Relaxed structures from a DFT study of the reaction SiH4(g) → SiH3* + H* (dissociative adsorption) at the two atoms of one dimer (bare Si and bare Si) on clean Si(001)-2×1, calculated in a cell of four dimers

They can include metastable forms and reference structures, such as a clean host or a free molecule. Learned potentials proposed many of the starting structures, and made any amorphous part.

A slab (H20Si57), relaxed in r2SCAN+rVV10 with the first 32 atoms held:
77
Lattice="10.8716 0 0 0 10.8716 0 0 0 25" pbc="T T F"
H 1.917 0.801 6
H 7.353 0.801 6
H 0.801 1.917 6
H 6.237 1.917 6
H 4.635 3.519 6
H 10.07 3.519 6
H 3.519 4.635 6
H 8.955 4.635 6
H 1.917 6.237 6
H 7.353 6.237 6
H 0.801 7.353 6
H 6.237 7.353 6
H 4.635 8.955 6
H 10.07 8.955 6
H 3.519 10.07 6
H 8.955 10.07 6
Si 2.718 0 6.968
Si 8.154 0 6.968
Si 0 2.718 6.968
Si 5.436 2.718 6.968
Si 2.718 5.436 6.968
Si 8.154 5.436 6.968
Si 0 8.154 6.968
Si 5.436 8.154 6.968
Si 4.077 1.359 8.327
Si 9.513 1.359 8.327
Si 1.359 4.077 8.327
Si 6.795 4.077 8.327
Si 4.077 6.795 8.327
Si 9.513 6.795 8.327
Si 1.359 9.513 8.327
Si 6.795 9.513 8.327
Si 5.448 0.012 9.684
Si 8.111 2.675 9.682
Si 2.762 2.76 9.684
Si 0.013 5.449 9.683
Si 5.426 5.422 9.684
Si 2.672 8.107 9.678
Si 8.196 8.197 9.684
Si 10.858 10.861 9.684
Si 1.377 1.378 10.944
Si 9.494 4.058 10.941
Si 6.815 6.812 10.944
Si 4.053 9.489 10.932
Si 6.777 1.342 11.138
Si 4.1 4.095 11.141
Si 1.34 6.775 11.138
Si 9.53 9.536 11.141
Si 0.003 2.725 12.271
Si 8.162 5.439 12.272
Si 5.432 8.152 12.257
Si 2.717 10.869 12.258
Si 2.729 5.443 12.543
Si 0.008 8.165 12.543
Si 8.151 0.005 12.551
Si 5.441 2.715 12.551
Si 3.926 1.332 13.772
Si 9.52 1.512 13.803
Si 1.378 3.933 13.797
Si 6.949 4.083 13.804
Si 9.369 6.815 13.799
Si 4.069 6.961 13.802
Si 6.766 9.362 13.77
Si 1.526 9.504 13.802
Si 0.712 0.691 14.52
Si 10.201 4.766 14.527
Si 6.128 6.147 14.521
Si 4.768 10.204 14.685
Si 2.288 2.261 15.232
Si 8.633 3.195 15.244
Si 7.695 7.726 15.232
Si 3.13 8.565 15.314
H 7.54 0.351 16.249
H 5.775 2.105 16.28
H 5.201 10.632 16.391
Si 6.264 0.822 16.815
H 6.234 0.764 18.293

A slab (H20Si57), relaxed in r2SCAN+rVV10 with the first 32 atoms held:
77
Lattice="10.8716 0 0 0 10.8716 0 0 0 25" pbc="T T F"
H 1.917 0.801 6
H 7.353 0.801 6
H 0.801 1.917 6
H 6.237 1.917 6
H 4.635 3.519 6
H 10.07 3.519 6
H 3.519 4.635 6
H 8.955 4.635 6
H 1.917 6.237 6
H 7.353 6.237 6
H 0.801 7.353 6
H 6.237 7.353 6
H 4.635 8.955 6
H 10.07 8.955 6
H 3.519 10.07 6
H 8.955 10.07 6
Si 2.718 0 6.968
Si 8.154 0 6.968
Si 0 2.718 6.968
Si 5.436 2.718 6.968
Si 2.718 5.436 6.968
Si 8.154 5.436 6.968
Si 0 8.154 6.968
Si 5.436 8.154 6.968
Si 4.077 1.359 8.327
Si 9.513 1.359 8.327
Si 1.359 4.077 8.327
Si 6.795 4.077 8.327
Si 4.077 6.795 8.327
Si 9.513 6.795 8.327
Si 1.359 9.513 8.327
Si 6.795 9.513 8.327
Si 5.448 0.012 9.684
Si 8.111 2.675 9.681
Si 2.761 2.76 9.685
Si 0.013 5.449 9.683
Si 5.425 5.421 9.684
Si 2.672 8.108 9.678
Si 8.196 8.197 9.685
Si 10.857 10.86 9.683
Si 1.376 1.377 10.943
Si 9.494 4.058 10.94
Si 6.814 6.812 10.944
Si 4.053 9.489 10.933
Si 6.778 1.342 11.138
Si 4.1 4.096 11.141
Si 1.34 6.776 11.139
Si 9.532 9.535 11.141
Si 0.001 2.723 12.269
Si 8.16 5.436 12.27
Si 5.432 8.151 12.257
Si 2.715 10.868 12.258
Si 8.152 0.004 12.549
Si 2.729 5.444 12.544
Si 0.008 8.164 12.545
Si 5.44 2.716 12.55
Si 3.924 1.333 13.769
Si 9.52 1.511 13.803
Si 1.376 3.931 13.793
Si 6.948 4.082 13.804
Si 9.365 6.814 13.796
Si 4.07 6.962 13.804
Si 6.767 9.362 13.768
Si 1.528 9.503 13.806
Si 0.713 0.691 14.521
Si 10.199 4.766 14.524
Si 6.129 6.147 14.521
Si 4.774 10.211 14.685
Si 2.287 2.261 15.232
Si 8.633 3.194 15.245
Si 7.695 7.726 15.232
Si 3.139 8.573 15.316
H 7.555 0.351 16.225
H 5.795 2.114 16.223
H 5.216 10.648 16.386
Si 6.285 0.844 16.785
H 6.259 0.819 18.264

A slab (H20Si57), relaxed in r2SCAN+rVV10 with the first 32 atoms held:
77
Lattice="10.8716 0 0 0 10.8716 0 0 0 25" pbc="T T F"
H 1.917 0.801 6
H 7.353 0.801 6
H 0.801 1.917 6
H 6.237 1.917 6
H 4.635 3.519 6
H 10.07 3.519 6
H 3.519 4.635 6
H 8.955 4.635 6
H 1.917 6.237 6
H 7.353 6.237 6
H 0.801 7.353 6
H 6.237 7.353 6
H 4.635 8.955 6
H 10.07 8.955 6
H 3.519 10.07 6
H 8.955 10.07 6
Si 2.718 0 6.968
Si 8.154 0 6.968
Si 0 2.718 6.968
Si 5.436 2.718 6.968
Si 2.718 5.436 6.968
Si 8.154 5.436 6.968
Si 0 8.154 6.968
Si 5.436 8.154 6.968
Si 4.077 1.359 8.327
Si 9.513 1.359 8.327
Si 1.359 4.077 8.327
Si 6.795 4.077 8.327
Si 4.077 6.795 8.327
Si 9.513 6.795 8.327
Si 1.359 9.513 8.327
Si 6.795 9.513 8.327
Si 5.448 0.012 9.684
Si 8.108 2.672 9.68
Si 2.761 2.762 9.683
Si 0.012 5.448 9.684
Si 5.423 5.424 9.684
Si 2.675 8.111 9.682
Si 8.198 8.197 9.684
Si 10.86 10.858 9.683
Si 1.379 1.377 10.941
Si 9.49 4.054 10.935
Si 6.815 6.814 10.943
Si 4.057 9.492 10.942
Si 6.775 1.339 11.14
Si 4.098 4.097 11.14
Si 1.341 6.777 11.138
Si 9.532 9.533 11.141
Si 2.721 0.002 12.269
Si 0 2.715 12.257
Si 8.155 5.436 12.261
Si 5.438 8.156 12.27
Si 8.158 0.006 12.548
Si 5.442 2.723 12.548
Si 2.719 5.439 12.546
Si 0.002 8.155 12.548
Si 3.931 1.366 13.802
Si 9.509 1.524 13.801
Si 1.344 3.921 13.768
Si 6.96 4.073 13.802
Si 9.359 6.783 13.777
Si 4.08 6.944 13.801
Si 6.801 9.367 13.802
Si 1.509 9.517 13.801
Si 0.695 0.71 14.522
Si 6.144 6.131 14.522
Si 4.741 10.178 14.538
Si 10.219 4.781 14.66
Si 2.264 2.286 15.237
Si 7.717 7.701 15.241
Si 8.587 3.149 15.294
Si 3.167 8.603 15.252
H 0.041 5.391 16.206
Si 10.535 5.1 17.68
H 10.83 3.678 17.93
H 9.119 5.464 17.854
H 0.577 6.011 18.408
